Relaxed structures: P63mc ZnS(0001)A [4H polytype] on F-43m GaP(111)B

4 cells of ZnS(0001)A on 4 of GaP(111)B, with [2-1-10] along [10-1]; the film is strained by +1.2% and +1.2% in the plane and −0.7% along its normal. The learned potential PET-MAD placed the film on the substrate, for up to three pairs of terminations. DFT then relaxed up to 6 Å on each side of the interface, with the rest of the substrate held and the rest of the film rigid, and the same atoms of each slab alone.

The interface (32 Ga, 32 P, 32 S and 32 Zn atoms), relaxed in r2SCAN+rVV10:
128
Lattice="7.6854 0 0 -3.8427 6.6558 0 0 0 64" pbc="T T F"
P 3.844 4.443 7.365
Ga 3.846 2.469 8.881
Ga -2.137 5.426 8.887
Ga 2.137 5.429 8.885
P 3.84 0.002 9.351
Ga 0.003 2.227 9.68
P 1.94 3.34 9.974
P 5.75 3.339 9.978
P 3.843 6.647 9.975
Ga 3.841 0.005 11.899
Ga -0.001 0.017 12.311
Ga -1.903 3.321 12.313
Ga 1.908 3.322 12.312
P 1.972 1.081 12.97
P 5.71 1.078 12.97
P 3.844 4.438 13.015
P 0.001 4.501 12.97
Ga 1.921 1.109 15.336
Ga 5.764 1.109 15.336
Ga 0 4.437 15.336
Ga 3.843 4.437 15.336
P 0 2.219 16.12
P 3.843 2.219 16.12
P -1.921 5.546 16.12
P 1.921 5.546 16.12
Ga 0 2.219 18.473
Ga 3.843 2.219 18.473
Ga -1.921 5.546 18.473
Ga 1.921 5.546 18.473
P 0 0 19.258
P 3.843 0 19.258
P -1.921 3.328 19.258
P 1.921 3.328 19.258
Ga 0 0 21.611
Ga 3.843 0 21.611
Ga -1.921 3.328 21.611
Ga 1.921 3.328 21.611
P 1.921 1.109 22.395
P 5.764 1.109 22.395
P 0 4.437 22.395
P 3.843 4.437 22.395
Ga 1.921 1.109 24.748
Ga 5.764 1.109 24.748
Ga 0 4.437 24.748
Ga 3.843 4.437 24.748
P 0 2.219 25.533
P 3.843 2.219 25.533
P -1.921 5.546 25.533
P 1.921 5.546 25.533
Ga -0.003 2.208 27.882
Ga 3.84 2.216 27.894
Ga -1.931 5.547 27.882
Ga 1.926 5.547 27.882
P -1.914 3.33 28.667
P 1.908 3.331 28.667
P -0.003 6.64 28.667
P 3.84 6.652 28.663
Ga 3.838 0.078 31.014
Ga 1.989 3.28 31.015
Ga 5.687 3.28 31.015
Ga 3.838 6.65 31.015
P 1.897 1.092 31.847
P 5.779 1.092 31.847
S -0.005 4.431 31.803
P 3.838 4.453 31.847
Zn 1.927 1.109 34.19
Zn 5.746 1.109 34.19
Zn 3.837 4.416 34.189
Zn -0.006 4.43 34.252
S -0.006 2.212 34.96
S 3.837 2.211 34.986
S -1.927 5.538 34.96
S 1.914 5.538 34.96
Zn -0.007 2.214 37.291
Zn 3.836 2.21 37.303
Zn -1.926 5.537 37.291
Zn 1.912 5.537 37.291
S 1.913 3.321 38.044
S 5.759 3.321 38.044
S -0.007 6.646 38.044
S 3.836 6.648 38.033
Zn 1.915 3.32 40.374
Zn 5.758 3.32 40.374
Zn -0.006 6.648 40.374
Zn 3.836 6.648 40.374
S -0.006 2.211 41.127
S 3.836 2.211 41.127
S -1.928 5.538 41.127
S 1.915 5.538 41.127
Zn -0.006 2.211 43.456
Zn 3.836 2.211 43.456
Zn -1.928 5.539 43.456
Zn 1.915 5.539 43.456
S 1.915 1.102 44.209
S 5.758 1.102 44.209
S -0.006 4.429 44.209
S 3.837 4.429 44.209
Zn 1.915 1.101 46.545
Zn 5.758 1.101 46.545
Zn -0.006 4.429 46.545
Zn 3.836 4.429 46.545
S -0.006 2.211 47.298
S 3.836 2.211 47.298
S -1.928 5.538 47.298
S 1.915 5.538 47.298
Zn -0.006 2.21 49.626
Zn 3.837 2.21 49.626
Zn -1.927 5.538 49.626
Zn 1.915 5.538 49.626
S 1.915 3.32 50.38
S 5.758 3.32 50.38
S -0.006 6.647 50.38
S 3.837 6.647 50.38
Zn 3.834 0.016 52.718
Zn 1.932 3.312 52.717
Zn 5.739 3.314 52.718
Zn 3.834 6.651 52.7
S 3.836 2.214 53.45
S -0.008 2.23 53.475
S -1.916 5.534 53.474
S 1.899 5.532 53.475
Zn -0.007 1.757 55.738
Zn -2.329 5.778 55.738
Zn 2.314 5.776 55.737
Zn 3.837 2.22 55.798
S 1.947 1.128 56.645
S 5.726 1.126 56.646
S 3.836 4.401 56.647

The strained slab of P63mc ZnS(0001)A [4H polytype] alone (32 S and 32 Zn atoms), relaxed in r2SCAN+rVV10:
64
Lattice="7.6854 0 0 -3.8427 6.6558 0 0 0 38.4" pbc="T T F"
S -0.006 6.641 7.16
Zn 2.159 0.955 8.59
Zn 5.513 0.955 8.591
Zn -0.007 4.705 8.591
S -0.007 2.203 9.057
Zn 3.835 4.425 9.463
S 3.835 2.224 9.665
S -1.944 5.525 9.664
S 1.928 5.525 9.666
Zn -0.009 2.206 11.501
Zn 3.834 2.22 11.977
Zn -1.942 5.527 11.976
Zn 1.923 5.527 11.978
S -0.009 0.057 12.598
S -1.869 3.28 12.598
S 1.852 3.28 12.598
S -0.01 6.644 12.65
Zn 1.914 3.314 14.944
Zn 5.756 3.314 14.944
Zn -0.008 6.642 14.944
Zn 3.835 6.642 14.944
S -0.008 2.205 15.697
S 3.835 2.205 15.697
S -1.929 5.533 15.697
S 1.914 5.533 15.697
Zn -0.008 2.205 18.026
Zn 3.835 2.205 18.026
Zn -1.929 5.533 18.026
Zn 1.914 5.533 18.026
S 1.914 1.096 18.78
S 5.756 1.096 18.78
S -0.008 4.424 18.78
S 3.835 4.424 18.78
Zn 1.914 1.096 21.115
Zn 5.756 1.096 21.115
Zn -0.008 4.424 21.115
Zn 3.835 4.424 21.115
S -0.008 2.205 21.868
S 3.835 2.205 21.868
S -1.929 5.533 21.868
S 1.914 5.533 21.868
Zn -0.007 2.205 24.197
Zn 3.835 2.205 24.197
Zn -1.929 5.533 24.197
Zn 1.914 5.533 24.197
S 1.914 3.314 24.951
S 5.757 3.314 24.951
S -0.008 6.642 24.951
S 3.835 6.642 24.951
Zn 3.833 0.01 27.288
Zn 1.931 3.307 27.288
Zn 5.738 3.308 27.288
Zn 3.832 6.645 27.271
S -0.009 2.224 28.045
S 3.835 2.208 28.02
S -1.917 5.529 28.044
S 1.897 5.527 28.045
Zn -0.009 1.752 30.308
Zn -2.33 5.772 30.308
Zn 2.312 5.771 30.308
Zn 3.835 2.214 30.369
S 1.946 1.122 31.215
S 5.725 1.121 31.216
S 3.834 4.395 31.218

The interface (32 Ga, 32 P, 32 S and 32 Zn atoms), relaxed in r2SCAN+rVV10:
128
Lattice="7.6854 0 0 -3.8427 6.6558 0 0 0 64" pbc="T T F"
P 3.844 4.443 7.359
Ga 3.846 2.469 8.874
Ga -2.137 5.426 8.88
Ga 2.137 5.429 8.878
P 3.84 0.002 9.344
Ga 0.003 2.227 9.673
P 1.94 3.34 9.967
P 5.75 3.339 9.971
P 3.843 6.647 9.967
Ga 3.841 0.005 11.893
Ga -0.001 0.017 12.304
Ga -1.903 3.321 12.306
Ga 1.908 3.322 12.305
P 1.972 1.081 12.963
P 5.71 1.078 12.963
P 3.844 4.438 13.009
P 0.001 4.501 12.963
Ga 1.921 1.109 15.329
Ga 5.764 1.109 15.329
Ga 0 4.437 15.329
Ga 3.843 4.437 15.329
P 0 2.219 16.113
P 3.843 2.219 16.113
P -1.921 5.546 16.113
P 1.921 5.546 16.113
Ga 0 2.219 18.466
Ga 3.843 2.219 18.466
Ga -1.921 5.546 18.466
Ga 1.921 5.546 18.466
P 0 0 19.251
P 3.843 0 19.251
P -1.921 3.328 19.251
P 1.921 3.328 19.251
Ga 0 0 21.604
Ga 3.843 0 21.604
Ga -1.921 3.328 21.604
Ga 1.921 3.328 21.604
P 1.921 1.109 22.388
P 5.764 1.109 22.388
P 0 4.437 22.388
P 3.843 4.437 22.388
Ga 1.921 1.109 24.742
Ga 5.764 1.109 24.742
Ga 0 4.437 24.742
Ga 3.843 4.437 24.742
P 0 2.219 25.526
P 3.843 2.219 25.526
P -1.921 5.546 25.526
P 1.921 5.546 25.526
Ga -0.003 2.21 27.875
Ga 3.84 2.218 27.887
Ga -1.931 5.549 27.875
Ga 1.925 5.549 27.875
P -1.914 3.333 28.66
P 1.907 3.333 28.66
P -0.003 6.642 28.66
P 3.84 6.655 28.655
Ga 3.838 0.082 31.007
Ga 1.988 3.284 31.008
Ga 5.687 3.284 31.008
Ga 3.838 6.653 31.007
P 1.897 1.096 31.84
P 5.779 1.096 31.84
S -0.005 4.435 31.797
P 3.838 4.457 31.84
Zn 1.927 1.113 34.181
Zn 5.746 1.113 34.181
Zn -0.007 4.434 34.245
Zn 3.836 4.42 34.181
S -0.006 2.216 34.954
S 3.836 2.215 34.979
S -1.927 5.543 34.954
S 1.914 5.543 34.953
Zn -0.007 2.216 37.289
Zn 3.836 2.213 37.301
Zn -1.926 5.54 37.289
Zn 1.912 5.54 37.289
S 1.912 1.102 38.044
S 5.76 1.102 38.044
S -0.007 4.432 38.044
S 3.836 4.435 38.044
Zn 1.915 1.104 40.371
Zn 5.758 1.104 40.371
Zn -0.006 4.432 40.371
Zn 3.837 4.432 40.371
S 1.915 3.322 41.125
S 5.758 3.322 41.125
S -0.006 6.65 41.125
S 3.837 6.65 41.125
Zn 1.915 3.322 43.46
Zn 5.758 3.322 43.46
Zn -0.006 6.65 43.46
Zn 3.837 6.65 43.46
S 1.915 1.103 44.213
S 5.758 1.103 44.213
S -0.006 4.431 44.213
S 3.837 4.431 44.213
Zn 1.915 1.103 46.541
Zn 5.758 1.103 46.541
Zn -0.006 4.431 46.541
Zn 3.837 4.431 46.541
S -0.006 2.212 47.295
S 3.837 2.212 47.295
S -1.927 5.54 47.295
S 1.915 5.54 47.295
Zn -0.006 2.213 49.631
Zn 3.837 2.213 49.631
Zn -1.928 5.541 49.631
Zn 1.915 5.541 49.631
S 1.915 1.103 50.384
S 5.758 1.103 50.384
S -0.006 4.431 50.384
S 3.837 4.431 50.384
Zn 1.901 1.099 52.711
Zn 5.772 1.1 52.711
Zn -0.007 4.436 52.728
Zn 3.835 4.452 52.711
S 3.836 6.655 53.436
S 1.913 3.326 53.475
S 5.758 3.327 53.475
S -0.007 6.653 53.474
Zn 3.833 0.456 55.746
Zn 2.314 3.099 55.747
Zn 5.358 3.1 55.747
Zn 7.677 0.003 55.795
S 1.88 1.091 56.653
S 5.787 1.091 56.653
S 3.835 4.477 56.653

The strained slab of P63mc ZnS(0001)A [4H polytype] alone (32 S and 32 Zn atoms), relaxed in r2SCAN+rVV10:
64
Lattice="7.6854 0 0 -3.8427 6.6558 0 0 0 38.4" pbc="T T F"
S -0.007 6.65 7.148
Zn 2.161 0.961 8.579
Zn 5.51 0.961 8.58
Zn -0.007 4.716 8.579
S -0.008 2.212 9.049
Zn 3.835 4.432 9.5
S 3.835 2.225 9.665
S -1.939 5.534 9.664
S 1.924 5.534 9.665
Zn -0.008 2.21 11.492
Zn 3.835 2.172 11.979
Zn -1.895 5.559 11.979
Zn 1.879 5.558 11.98
S 1.852 1.138 12.603
S 5.818 1.137 12.604
S -0.008 4.357 12.603
S 3.835 4.43 12.663
Zn 1.915 1.1 14.946
Zn 5.757 1.1 14.946
Zn -0.007 4.428 14.946
Zn 3.836 4.428 14.946
S 1.915 3.318 15.7
S 5.757 3.318 15.7
S -0.007 6.646 15.7
S 3.836 6.646 15.7
Zn 1.915 3.318 18.035
Zn 5.757 3.318 18.035
Zn -0.007 6.646 18.035
Zn 3.836 6.646 18.035
S 1.915 1.099 18.788
S 5.757 1.099 18.788
S -0.007 4.427 18.788
S 3.836 4.427 18.788
Zn 1.915 1.099 21.117
Zn 5.758 1.099 21.117
Zn -0.007 4.427 21.117
Zn 3.836 4.427 21.117
S -0.007 2.208 21.871
S 3.836 2.208 21.871
S -1.928 5.536 21.871
S 1.915 5.536 21.871
Zn -0.007 2.209 24.206
Zn 3.836 2.209 24.206
Zn -1.928 5.537 24.206
Zn 1.915 5.537 24.206
S 1.915 1.099 24.959
S 5.757 1.099 24.959
S -0.007 4.427 24.959
S 3.836 4.427 24.959
Zn 1.9 1.095 27.286
Zn 5.771 1.096 27.286
Zn -0.008 4.432 27.303
Zn 3.835 4.448 27.286
S 1.912 3.322 28.05
S 5.758 3.323 28.05
S -0.007 6.649 28.049
S 3.836 6.651 28.011
Zn 3.833 0.452 30.321
Zn 2.313 3.095 30.322
Zn 5.358 3.096 30.322
Zn 3.833 6.654 30.37
S 1.88 1.087 31.228
S 5.786 1.087 31.228
S 3.835 4.473 31.228

The interface (32 Ga, 32 P, 32 S and 32 Zn atoms), relaxed in r2SCAN+rVV10:
128
Lattice="7.6854 0 0 -3.8427 6.6558 0 0 0 61.44" pbc="T T F"
Ga 1.921 1.27 6.653
Ga 0.139 4.359 6.651
Ga 3.709 4.362 6.651
P -0.211 2.099 6.753
P 4.053 2.099 6.752
P -1.918 5.549 6.822
P 1.922 5.79 6.755
Ga -0.006 2.216 9.144
Ga 3.852 2.216 9.145
Ga 1.924 5.557 9.146
Ga -1.919 5.549 9.233
P 3.851 0.005 9.971
P 7.681 0.006 9.97
P 1.923 3.329 9.959
P 5.765 3.322 9.97
Ga 0 0 12.314
Ga 3.843 0 12.314
Ga -1.921 3.328 12.314
Ga 1.921 3.328 12.314
P 1.921 1.109 13.098
P 5.764 1.109 13.098
P 0 4.437 13.098
P 3.843 4.437 13.098
Ga 1.921 1.109 15.452
Ga 5.764 1.109 15.452
Ga 0 4.437 15.452
Ga 3.843 4.437 15.452
P 0 2.219 16.236
P 3.843 2.219 16.236
P -1.921 5.546 16.236
P 1.921 5.546 16.236
Ga 0 2.219 18.589
Ga 3.843 2.219 18.589
Ga -1.921 5.546 18.589
Ga 1.921 5.546 18.589
P 0 0 19.374
P 3.843 0 19.374
P -1.921 3.328 19.374
P 1.921 3.328 19.374
Ga 0 0 21.727
Ga 3.843 0 21.727
Ga -1.921 3.328 21.727
Ga 1.921 3.328 21.727
P 1.921 1.109 22.511
P 5.764 1.109 22.511
P 0 4.437 22.511
P 3.843 4.437 22.511
Ga 5.704 1.095 24.841
Ga 0.006 4.481 24.84
Ga 1.971 1.097 24.866
Ga 3.831 4.43 24.925
P -0.016 2.215 25.395
P -1.902 5.545 25.694
P 1.893 5.575 25.721
P 3.853 2.204 25.777
Ga -0.036 2.205 27.651
Ga -1.847 5.475 28.07
Ga 1.756 5.518 28.126
Ga 3.85 2.129 28.214
P 3.814 6.641 28.547
P 1.825 3.258 28.663
P -1.804 3.259 28.875
P -0.095 6.625 29.219
Ga 0.148 3.127 30.394
S 0.265 0.685 30.507
Zn -0.571 6.65 31.694
Zn 1.052 3.458 32.524
Zn 3.232 6.569 32.505
S 3.034 2.155 32.933
Zn 5.036 3.233 32.855
S -2.441 5.485 33.053
S 1.213 5.68 33.093
S -0.742 2.108 33.382
Zn 3.083 2.146 35.333
Zn -2.554 5.498 35.406
Zn 1.219 5.563 35.429
Zn -0.729 2.154 35.656
S 1.226 3.319 36.202
S 4.994 3.285 36.211
S -0.695 6.638 36.212
S 3.183 6.56 36.236
Zn 1.216 3.286 38.542
Zn 5.058 3.286 38.542
Zn -0.706 6.614 38.542
Zn 3.137 6.614 38.542
S 1.216 1.068 39.296
S 5.058 1.068 39.296
S -0.706 4.396 39.296
S 3.137 4.396 39.296
Zn 1.216 1.068 41.631
Zn 5.059 1.068 41.631
Zn -0.706 4.396 41.631
Zn 3.137 4.396 41.631
S 1.216 3.286 42.384
S 5.059 3.286 42.384
S -0.706 6.614 42.384
S 3.137 6.614 42.384
Zn 1.216 3.286 44.713
Zn 5.059 3.286 44.713
Zn -0.705 6.614 44.713
Zn 3.138 6.614 44.713
S -0.705 2.177 45.467
S 3.138 2.177 45.467
S -2.627 5.505 45.467
S 1.216 5.505 45.467
Zn -0.706 2.177 47.802
Zn 3.137 2.177 47.802
Zn -2.627 5.505 47.802
Zn 1.216 5.505 47.802
S 1.216 3.286 48.555
S 5.059 3.286 48.555
S -0.706 6.614 48.555
S 3.137 6.614 48.555
Zn 1.198 3.295 50.883
Zn 5.068 3.296 50.882
Zn -0.709 6.599 50.883
Zn 3.133 6.616 50.899
S 1.211 1.067 51.646
S 5.055 1.069 51.646
S -0.71 4.397 51.607
S 3.133 4.398 51.646
Zn 1.608 1.301 53.919
Zn 4.657 1.296 53.917
Zn 3.13 3.938 53.919
Zn -0.714 4.397 53.966
S 1.175 3.308 54.825
S 5.084 3.305 54.824
S -0.713 6.578 54.824
